Relaxed structures: amorphous Y0.7Ti0.3O1.2N0.3 on GaN

The learned potential PET-MAD made the insulator by melting and quenching. DFT then relaxed each cell, the stacks only partly.

A periodic stack with two interfaces, and hydrogen caps where the channel is cut (Ga120H18N134O59Ti13Y30), relaxed in r2SCAN:
374
Lattice="9.5674 5.5237 0 -9.5674 5.5237 0 0 0 47.1348" pbc="T T T"
Ga 1.541 2.733 0.002
Ga -4.841 2.805 0.005
Ga 4.714 2.808 0.079
Ga -3.153 5.442 0.084
Ga -0.005 0.034 0.276
N -7.942 4.617 0.534
N 1.587 4.62 0.539
N -3.237 1.872 0.622
N -1.535 4.578 0.646
N 4.802 4.638 0.644
N 7.935 4.615 0.553
N -3.243 7.344 0.63
N -0.032 7.367 0.567
N 3.157 1.858 0.699
N -4.804 4.623 0.662
N 3.155 7.393 0.675
N -0.02 1.843 0.751
Ga 1.588 4.612 2.531
Ga -0.002 7.353 2.542
Ga -3.194 1.849 2.56
Ga 3.182 1.842 2.611
Ga -7.949 4.596 2.579
Ga -4.787 4.603 2.599
Ga -1.573 4.597 2.575
Ga 4.785 4.615 2.586
Ga 7.947 4.6 2.586
Ga -3.2 7.359 2.588
Ga 3.187 7.368 2.594
Ga -0.004 1.861 2.654
N 0 0 3.237
N -4.784 2.762 3.237
N -1.595 2.762 3.237
N 1.595 2.762 3.237
N 4.784 2.762 3.237
N -6.378 5.524 3.237
N -3.189 5.524 3.237
N 0 5.524 3.237
N 3.189 5.524 3.237
N 6.378 5.524 3.237
N -1.595 8.286 3.237
N 1.595 8.286 3.237
Ga 0 0 5.194
Ga -4.784 2.762 5.194
Ga -1.595 2.762 5.194
Ga 1.595 2.762 5.194
Ga 4.784 2.762 5.194
Ga -6.378 5.524 5.194
Ga -3.189 5.524 5.194
Ga 0 5.524 5.194
Ga 3.189 5.524 5.194
Ga 6.378 5.524 5.194
Ga -1.595 8.286 5.194
Ga 1.595 8.286 5.194
N -3.189 1.841 5.835
N 0 1.841 5.835
N 3.189 1.841 5.835
N -7.973 4.603 5.835
N -4.784 4.603 5.835
N -1.595 4.603 5.835
N 1.595 4.603 5.835
N 4.784 4.603 5.835
N 7.973 4.603 5.835
N -3.189 7.365 5.835
N 0 7.365 5.835
N 3.189 7.365 5.835
Ga -3.189 1.841 7.792
Ga 0 1.841 7.792
Ga 3.189 1.841 7.792
Ga -7.973 4.603 7.792
Ga -4.784 4.603 7.792
Ga -1.595 4.603 7.792
Ga 1.595 4.603 7.792
Ga 4.784 4.603 7.792
Ga 7.973 4.603 7.792
Ga -3.189 7.365 7.792
Ga 0 7.365 7.792
Ga 3.189 7.365 7.792
N 0 0 8.432
N -4.784 2.762 8.432
N -1.595 2.762 8.432
N 1.595 2.762 8.432
N 4.784 2.762 8.432
N -6.378 5.524 8.432
N -3.189 5.524 8.432
N 0 5.524 8.432
N 3.189 5.524 8.432
N 6.378 5.524 8.432
N -1.595 8.286 8.432
N 1.595 8.286 8.432
Ga 0 0 10.389
Ga -4.784 2.762 10.389
Ga -1.595 2.762 10.389
Ga 1.595 2.762 10.389
Ga 4.784 2.762 10.389
Ga -6.378 5.524 10.389
Ga -3.189 5.524 10.389
Ga 0 5.524 10.389
Ga 3.189 5.524 10.389
Ga 6.378 5.524 10.389
Ga -1.595 8.286 10.389
Ga 1.595 8.286 10.389
N -3.189 1.841 11.029
N 0 1.841 11.029
N 3.189 1.841 11.029
N -7.973 4.603 11.029
N -4.784 4.603 11.029
N -1.595 4.603 11.029
N 1.595 4.603 11.029
N 4.784 4.603 11.029
N 7.973 4.603 11.029
N -3.189 7.365 11.029
N 0 7.365 11.029
N 3.189 7.365 11.029
H -3.189 1.841 12.049
H 0 1.841 12.049
H 3.189 1.841 12.049
H -7.973 4.603 12.049
H -1.595 4.603 12.049
H 4.784 4.603 12.049
H -3.189 7.365 12.049
H 0 7.365 12.049
H 3.189 7.365 12.049
H -3.189 1.841 16.009
H 0 1.841 16.009
H 3.189 1.841 16.009
H -7.973 4.603 16.009
H -1.595 4.603 16.009
H 4.784 4.603 16.009
H -3.189 7.365 16.009
H 0 7.365 16.009
H 3.189 7.365 16.009
N -3.189 1.841 17.029
N 0 1.841 17.029
N 3.189 1.841 17.029
N -7.973 4.603 17.029
N -4.784 4.603 17.029
N -1.595 4.603 17.029
N 1.595 4.603 17.029
N 4.784 4.603 17.029
N 7.973 4.603 17.029
N -3.189 7.365 17.029
N 0 7.365 17.029
N 3.189 7.365 17.029
Ga 0 0 17.669
Ga -4.784 2.762 17.669
Ga -1.595 2.762 17.669
Ga 1.595 2.762 17.669
Ga 4.784 2.762 17.669
Ga -6.378 5.524 17.669
Ga -3.189 5.524 17.669
Ga 0 5.524 17.669
Ga 3.189 5.524 17.669
Ga 6.378 5.524 17.669
Ga -1.595 8.286 17.669
Ga 1.595 8.286 17.669
N 0 0 19.626
N -4.784 2.762 19.626
N -1.595 2.762 19.626
N 1.595 2.762 19.626
N 4.784 2.762 19.626
N -6.378 5.524 19.626
N -3.189 5.524 19.626
N 0 5.524 19.626
N 3.189 5.524 19.626
N 6.378 5.524 19.626
N -1.595 8.286 19.626
N 1.595 8.286 19.626
Ga -3.189 1.841 20.266
Ga 0 1.841 20.266
Ga 3.189 1.841 20.266
Ga -7.973 4.603 20.266
Ga -4.784 4.603 20.266
Ga -1.595 4.603 20.266
Ga 1.595 4.603 20.266
Ga 4.784 4.603 20.266
Ga 7.973 4.603 20.266
Ga -3.189 7.365 20.266
Ga 0 7.365 20.266
Ga 3.189 7.365 20.266
N -3.189 1.841 22.223
N 0 1.841 22.223
N 3.189 1.841 22.223
N -7.973 4.603 22.223
N -4.784 4.603 22.223
N -1.595 4.603 22.223
N 1.595 4.603 22.223
N 4.784 4.603 22.223
N 7.973 4.603 22.223
N -3.189 7.365 22.223
N 0 7.365 22.223
N 3.189 7.365 22.223
Ga 0 0 22.863
Ga -4.784 2.762 22.863
Ga -1.595 2.762 22.863
Ga 1.595 2.762 22.863
Ga 4.784 2.762 22.863
Ga -6.378 5.524 22.863
Ga -3.189 5.524 22.863
Ga 0 5.524 22.863
Ga 3.189 5.524 22.863
Ga 6.378 5.524 22.863
Ga -1.595 8.286 22.863
Ga 1.595 8.286 22.863
N 0 0 24.82
N -4.784 2.762 24.82
N -1.595 2.762 24.82
N 1.595 2.762 24.82
N 4.784 2.762 24.82
N -6.378 5.524 24.82
N -3.189 5.524 24.82
N 0 5.524 24.82
N 3.189 5.524 24.82
N 6.378 5.524 24.82
N -1.595 8.286 24.82
N 1.595 8.286 24.82
Ga 0.011 1.826 25.428
Ga -1.602 4.609 25.397
Ga 1.614 4.61 25.388
Ga -3.181 7.368 25.443
Ga 3.182 1.85 25.5
Ga -4.782 4.597 25.479
Ga 4.783 4.598 25.505
Ga 7.98 4.617 25.522
Ga -0.002 7.357 25.489
Ga 3.197 7.366 25.51
Ga 6.359 7.356 25.489
Ga 1.59 10.125 25.507
N -1.602 4.563 27.335
N 1.673 4.645 27.276
N -3.142 7.357 27.349
N 0.016 1.831 27.367
N -4.764 4.603 27.411
N 3.132 1.885 27.513
N 4.792 4.57 27.47
N 8.01 4.642 27.485
N -0.002 7.264 27.489
N 3.235 7.366 27.482
N 6.371 7.358 27.516
N 1.604 10.1 27.47
Ga -1.563 2.745 27.83
Ga 0.027 5.329 27.92
Ga 1.486 2.895 28.032
Ga -3.156 5.529 28.039
Ga -6.356 5.531 28.053
Ga 3.198 5.519 28.112
Ga -4.721 8.21 28.058
Ga 1.598 8.235 28.1
Ga -1.581 8.297 28.074
Ga 0.064 0.055 28.245
Ga -4.779 2.799 28.216
Ga 6.365 5.493 28.179
O 0.388 3.839 29.45
O 2.926 5.309 29.93
O -6.137 5.416 29.884
N -2.942 5.522 29.878
O -4.376 7.959 29.862
O 1.483 8.092 29.935
O -1.63 8.447 29.908
O 6.159 5.419 30.019
N 0.221 0.379 30.101
O -4.757 2.975 30.076
Ti -2.786 7.091 30.825
Ti -4.678 4.736 30.858
Y 4.477 4.11 30.97
Y 0.944 6.149 30.987
Y 8.003 4.855 31.085
Y 1.765 9.892 31.068
Y 0.646 2.508 31.342
O -1.117 6.718 31.892
O 2.723 2.681 32.077
O -3.778 6.073 32.165
O -2.903 2.954 32.275
N -5.827 4.316 32.308
Y 4.275 7.573 32.294
N -3.081 8.928 32.402
O 0.389 4.426 32.457
O 2.226 6.704 32.536
O 0.125 9.754 32.606
O -0.615 1.502 32.902
O 4.476 5.24 32.88
Y -1.816 4.921 33.093
Y -5.613 6.533 33.451
Y 2.405 4.708 33.626
Ti -2.413 1.944 33.702
Y -1.057 8.161 33.663
Ti 5.756 4.113 33.884
Y -9.216 5.666 34.335
O 5.306 7.435 34.287
O 7.265 5.483 34.396
O 3.998 3.192 34.588
O -1.15 6.248 34.732
O -2.013 3.284 34.793
O -3.949 5.661 34.899
N -7.154 6.034 35.092
N -2.837 8.499 35.201
O 2.137 5.617 35.585
Y -4.161 3.607 35.656
N 0.122 8.895 35.725
Ti -3.026 6.856 35.997
Y 3.076 2.27 36.446
Y 7.707 4.605 36.37
Y 0.267 6.657 36.363
O -0.201 0.546 36.686
Y 1.864 9.916 36.81
N 3.592 8.419 36.876
Y 3.589 6.113 37.102
O -4.43 7.307 37.211
O 1.008 3.133 37.319
O -1.752 6.417 37.326
O 5.931 5.265 37.587
O -3.554 3.729 37.771
Ti 0.505 1.602 38.055
O 3.345 4.023 38.111
O -7.418 6.278 38.141
O 1.653 6.174 38.357
Ti -5.346 3.448 38.597
Y 5.288 3.293 38.873
Y -2.473 5.177 38.999
Ti 1.707 4.435 39.08
O 2.329 9.316 39.179
O -0.896 1.397 39.34
Y 6.452 6.596 39.305
O -0.306 4.566 39.535
N 4.427 7.51 39.665
O -4.767 5.046 39.91
O 1.3 2.544 39.951
O -2.88 7.197 39.961
O 5.929 4.814 40.335
O -2.489 3.226 40.419
Y -6.837 5.628 40.371
Ti -0.634 3.002 40.499
O 2.525 4.939 40.627
Y 2.307 7.367 40.676
O -5.512 7.792 40.663
Ti -3.973 6.934 41.346
Y -4.358 3.432 41.627
Ti 1.873 2.749 41.871
O -6.527 3.823 41.857
Y 4.565 4.489 41.995
N -0.075 3.018 42.284
O 1.001 7.119 42.439
O -3.665 5.505 42.524
O -3.63 8.232 42.574
N -7.391 6.634 42.708
O 3.988 6.49 42.762
N 2.813 3.68 43.159
O -3.387 2.492 43.26
Y -0.084 1.28 43.914
Y -7.047 4.332 43.943
Y 1.912 5.636 43.884
O 0.321 10.178 43.857
Y -1.835 4.02 44.049
Y -0.21 8.118 43.994
Ti 2.913 2.105 44.399
Ti 5.004 6.963 44.369
Y -3.636 7.023 44.465
O -0.025 5.616 45.038
O -6.029 5.796 45.196
O 6.125 5.797 45.173
O 1.562 8.202 45.205
N 1.443 2.235 45.339
N -1.35 2.414 45.274
O 3.433 5.877 45.328
O -1.937 8.112 45.275
O 4.443 8.437 45.295
O 4.474 2.776 45.371
O -2.994 5.242 45.404
Ga -0.027 5.518 46.934
Ga 6.336 5.593 47.007
Ga -1.589 2.723 47.057
Ga -6.309 5.609 47.072
Ga 3.22 5.566 47.113
Ga 1.592 8.25 47.06
Ga -1.662 8.258 47.105

A periodic stack with two interfaces, and hydrogen caps where the channel is cut (Ga120H18N134O59Ti13Y30), relaxed in r2SCAN:
374
Lattice="9.5674 5.5237 0 -9.5674 5.5237 0 0 0 47.575" pbc="T T T"
Ga 0.026 11.016 0.014
Ga -1.592 2.68 0.082
Ga 0.044 5.543 0.071
Ga -1.585 8.284 0.341
N 3.156 1.846 0.585
N -7.931 4.6 0.649
N -4.732 4.58 0.592
N 4.76 4.561 0.582
N -3.208 7.343 0.561
N 3.202 7.354 0.613
N 0.011 1.801 0.69
N -1.524 4.551 0.667
N 1.627 4.616 0.654
N 7.958 4.596 0.694
N 6.377 7.297 0.661
N 0.028 7.39 0.68
Ga 3.18 1.844 2.548
Ga 4.777 4.597 2.549
Ga 0.006 1.84 2.605
Ga -7.964 4.605 2.584
Ga -4.782 4.592 2.553
Ga -1.586 4.592 2.603
Ga 1.61 4.601 2.589
Ga 7.968 4.628 2.637
Ga -3.219 7.353 2.589
Ga 0.023 7.363 2.641
Ga 3.197 7.362 2.561
Ga 6.371 7.357 2.587
N 0 0 3.237
N -4.784 2.762 3.237
N -1.595 2.762 3.237
N 1.595 2.762 3.237
N 4.784 2.762 3.237
N -6.378 5.524 3.237
N -3.189 5.524 3.237
N 0 5.524 3.237
N 3.189 5.524 3.237
N 6.378 5.524 3.237
N -1.595 8.286 3.237
N 1.595 8.286 3.237
Ga 0 0 5.194
Ga -4.784 2.762 5.194
Ga -1.595 2.762 5.194
Ga 1.595 2.762 5.194
Ga 4.784 2.762 5.194
Ga -6.378 5.524 5.194
Ga -3.189 5.524 5.194
Ga 0 5.524 5.194
Ga 3.189 5.524 5.194
Ga 6.378 5.524 5.194
Ga -1.595 8.286 5.194
Ga 1.595 8.286 5.194
N -3.189 1.841 5.835
N 0 1.841 5.835
N 3.189 1.841 5.835
N -7.973 4.603 5.835
N -4.784 4.603 5.835
N -1.595 4.603 5.835
N 1.595 4.603 5.835
N 4.784 4.603 5.835
N 7.973 4.603 5.835
N -3.189 7.365 5.835
N 0 7.365 5.835
N 3.189 7.365 5.835
Ga -3.189 1.841 7.792
Ga 0 1.841 7.792
Ga 3.189 1.841 7.792
Ga -7.973 4.603 7.792
Ga -4.784 4.603 7.792
Ga -1.595 4.603 7.792
Ga 1.595 4.603 7.792
Ga 4.784 4.603 7.792
Ga 7.973 4.603 7.792
Ga -3.189 7.365 7.792
Ga 0 7.365 7.792
Ga 3.189 7.365 7.792
N 0 0 8.432
N -4.784 2.762 8.432
N -1.595 2.762 8.432
N 1.595 2.762 8.432
N 4.784 2.762 8.432
N -6.378 5.524 8.432
N -3.189 5.524 8.432
N 0 5.524 8.432
N 3.189 5.524 8.432
N 6.378 5.524 8.432
N -1.595 8.286 8.432
N 1.595 8.286 8.432
Ga 0 0 10.389
Ga -4.784 2.762 10.389
Ga -1.595 2.762 10.389
Ga 1.595 2.762 10.389
Ga 4.784 2.762 10.389
Ga -6.378 5.524 10.389
Ga -3.189 5.524 10.389
Ga 0 5.524 10.389
Ga 3.189 5.524 10.389
Ga 6.378 5.524 10.389
Ga -1.595 8.286 10.389
Ga 1.595 8.286 10.389
N -3.189 1.841 11.029
N 0 1.841 11.029
N 3.189 1.841 11.029
N -7.973 4.603 11.029
N -4.784 4.603 11.029
N -1.595 4.603 11.029
N 1.595 4.603 11.029
N 4.784 4.603 11.029
N 7.973 4.603 11.029
N -3.189 7.365 11.029
N 0 7.365 11.029
N 3.189 7.365 11.029
H -3.189 1.841 12.049
H 0 1.841 12.049
H 3.189 1.841 12.049
H -7.973 4.603 12.049
H -1.595 4.603 12.049
H 4.784 4.603 12.049
H -3.189 7.365 12.049
H 0 7.365 12.049
H 3.189 7.365 12.049
H -3.189 1.841 16.009
H 0 1.841 16.009
H 3.189 1.841 16.009
H -7.973 4.603 16.009
H -1.595 4.603 16.009
H 4.784 4.603 16.009
H -3.189 7.365 16.009
H 0 7.365 16.009
H 3.189 7.365 16.009
N -3.189 1.841 17.029
N 0 1.841 17.029
N 3.189 1.841 17.029
N -7.973 4.603 17.029
N -4.784 4.603 17.029
N -1.595 4.603 17.029
N 1.595 4.603 17.029
N 4.784 4.603 17.029
N 7.973 4.603 17.029
N -3.189 7.365 17.029
N 0 7.365 17.029
N 3.189 7.365 17.029
Ga 0 0 17.669
Ga -4.784 2.762 17.669
Ga -1.595 2.762 17.669
Ga 1.595 2.762 17.669
Ga 4.784 2.762 17.669
Ga -6.378 5.524 17.669
Ga -3.189 5.524 17.669
Ga 0 5.524 17.669
Ga 3.189 5.524 17.669
Ga 6.378 5.524 17.669
Ga -1.595 8.286 17.669
Ga 1.595 8.286 17.669
N 0 0 19.626
N -4.784 2.762 19.626
N -1.595 2.762 19.626
N 1.595 2.762 19.626
N 4.784 2.762 19.626
N -6.378 5.524 19.626
N -3.189 5.524 19.626
N 0 5.524 19.626
N 3.189 5.524 19.626
N 6.378 5.524 19.626
N -1.595 8.286 19.626
N 1.595 8.286 19.626
Ga -3.189 1.841 20.266
Ga 0 1.841 20.266
Ga 3.189 1.841 20.266
Ga -7.973 4.603 20.266
Ga -4.784 4.603 20.266
Ga -1.595 4.603 20.266
Ga 1.595 4.603 20.266
Ga 4.784 4.603 20.266
Ga 7.973 4.603 20.266
Ga -3.189 7.365 20.266
Ga 0 7.365 20.266
Ga 3.189 7.365 20.266
N -3.189 1.841 22.223
N 0 1.841 22.223
N 3.189 1.841 22.223
N -7.973 4.603 22.223
N -4.784 4.603 22.223
N -1.595 4.603 22.223
N 1.595 4.603 22.223
N 4.784 4.603 22.223
N 7.973 4.603 22.223
N -3.189 7.365 22.223
N 0 7.365 22.223
N 3.189 7.365 22.223
Ga 0 0 22.863
Ga -4.784 2.762 22.863
Ga -1.595 2.762 22.863
Ga 1.595 2.762 22.863
Ga 4.784 2.762 22.863
Ga -6.378 5.524 22.863
Ga -3.189 5.524 22.863
Ga 0 5.524 22.863
Ga 3.189 5.524 22.863
Ga 6.378 5.524 22.863
Ga -1.595 8.286 22.863
Ga 1.595 8.286 22.863
N 0 0 24.82
N -4.784 2.762 24.82
N -1.595 2.762 24.82
N 1.595 2.762 24.82
N 4.784 2.762 24.82
N -6.378 5.524 24.82
N -3.189 5.524 24.82
N 0 5.524 24.82
N 3.189 5.524 24.82
N 6.378 5.524 24.82
N -1.595 8.286 24.82
N 1.595 8.286 24.82
Ga -1.613 4.598 25.418
Ga 1.614 4.595 25.426
Ga 0 7.392 25.444
Ga -0.001 1.834 25.459
Ga -7.967 4.617 25.513
Ga -4.795 4.61 25.499
Ga 4.78 4.607 25.467
Ga 7.963 4.607 25.512
Ga -6.37 7.364 25.493
Ga -3.185 7.368 25.456
Ga 3.191 7.367 25.478
Ga 6.361 7.366 25.472
N -0.02 1.835 27.399
N -3.237 1.892 27.409
N -1.608 4.617 27.385
N 1.585 4.598 27.387
N 4.748 4.627 27.38
N -3.16 7.369 27.377
N 0.001 7.389 27.435
N 3.168 7.383 27.408
N 3.197 1.884 27.451
N -7.971 4.642 27.491
N 7.934 4.603 27.487
N -4.807 4.659 27.453
Ga -0.002 5.529 27.736
Ga -1.625 2.762 27.967
Ga 1.57 2.764 28.015
Ga 4.847 2.804 28.035
Ga -4.845 2.804 28.107
Ga 3.185 5.54 28.104
Ga 9.534 5.518 28.127
Ga -3.204 5.565 28.05
Ga 6.303 5.576 28.124
Ga -1.615 8.275 28.123
Ga 1.609 8.315 28.084
Ga -6.371 5.596 28.216
O -1.565 2.8 29.831
O -4.439 8.281 29.831
O 1.424 2.724 29.888
O -5.051 3.014 29.924
O -2.919 5.465 29.875
N 2.863 5.614 29.947
N 5.895 5.709 29.921
O 1.521 8.297 29.944
O -0.153 0.189 29.966
O -1.61 8.03 29.967
O -6.392 5.835 30.055
Ti -0.12 1.903 30.592
Ti 1.717 6.695 30.89
Y 3.398 2.484 30.958
Ti 4.51 6.06 31.039
Y -3.3 3.438 31.084
Ti -1.857 6.448 31.062
Y 6.673 3.991 31.221
O -0.057 5.916 31.201
Y -6.798 4.08 31.363
O 4.523 4.393 32.009
N 2.948 7.275 32.137
O -2.351 4.997 32.349
N -0.177 2.165 32.408
N 5.742 7.09 32.363
O -2.618 7.547 32.38
O -5.018 4.024 32.823
O 7.714 4.829 33.016
O 1.309 10.099 32.995
N -6.055 7.267 33.124
Y -0.268 4.616 33.269
Y -4.132 6.041 33.412
Ti 4.431 7.652 33.449
Y 1.406 1.11 33.693
Y -0.424 8.812 33.655
Y -1.966 1.375 33.768
O 0.09 6.703 34.035
Y 3.667 3.947 34.108
O 3.701 6.171 34.584
N 1.504 4.099 34.674
O -1.443 3.588 34.839
O 5.793 7.628 34.998
O -0.158 1.092 35.37
O -3.894 5.842 35.555
Y 1.581 6.208 35.568
O -0.576 9.262 35.713
O 4.761 3.779 36.027
Y -3.164 3.817 36.219
Y 0.137 3.4 36.386
Y 4.955 6.119 36.465
Ti 8.986 5.261 36.613
Y -4.468 7.375 36.944
O 3.066 6.531 37.233
N 7.338 5.559 37.492
N 0.403 5.679 37.564
O 1.541 2.384 37.802
O -8.721 5.094 37.804
N -4.302 2.849 37.866
N -1.429 3.505 38.099
O -5.776 6.039 38.222
O -2.807 7.482 38.285
Ti -7.589 6.319 38.493
Y -2.726 1.775 38.92
Y -1.408 5.756 38.858
Y 1.836 6.628 38.901
Y -2.473 9.495 39.127
Y -5.003 4.224 39.36
Y 0.326 3.136 39.637
O 5.614 5.234 39.996
O 1.455 1.227 40.166
O 2.634 8.961 40.233
O 2.004 4.851 40.391
O 0.09 7.054 40.361
O -3.337 5.419 40.572
O -0.888 9.681 40.589
O -1.273 1.837 40.682
O -0.69 4.656 40.894
O 5.013 8.125 40.954
Y 4.077 5.177 41.492
Y 0.158 0.312 41.709
Ti 0.694 5.432 41.748
Ti -0.518 8.227 41.683
Ti 3.319 8.328 41.771
Ti -2.669 5.908 42.148
O -2.327 7.88 42.054
Y -2.774 2.246 42.232
O 2.424 6.734 42.232
O 0.544 9.241 42.773
O 4.222 3.613 42.904
O -0.35 6.519 42.946
O 5.115 6.465 43.077
O -6.099 3.915 43.154
O -2.468 4.213 43.15
O 1.108 4.363 43.238
O 8.128 6.347 43.239
O 1.572 1.029 43.255
O -3.998 6.392 43.266
Y -3.658 8.515 43.95
Y 2.54 2.708 44.177
Y -7.933 4.726 44.502
Y 1.495 6.657 44.465
Y -4.48 4.635 44.627
Y -0.798 4.21 44.763
Ti 4.874 6.37 44.913
Ti 8.031 6.221 45.062
O 4.56 2.653 45.571
N 6.37 5.309 45.576
O 3.225 5.654 45.59
N 4.958 8.042 45.592
O -6.233 5.479 45.697
O 1.601 8.346 45.713
N -0.146 10.857 45.748
O -1.578 2.436 45.791
O 1.169 3.076 45.756
O -2.734 5.254 45.755
O 0.109 5.796 45.832
Ga 4.719 2.738 47.411
Ga 1.526 2.779 47.526
Ga -6.34 5.523 47.542
Ga -3.09 5.462 47.532
Ga 3.181 5.521 47.512
Ga 6.364 5.455 47.514
Ga 4.823 8.236 47.475
Ga 1.631 8.308 47.544
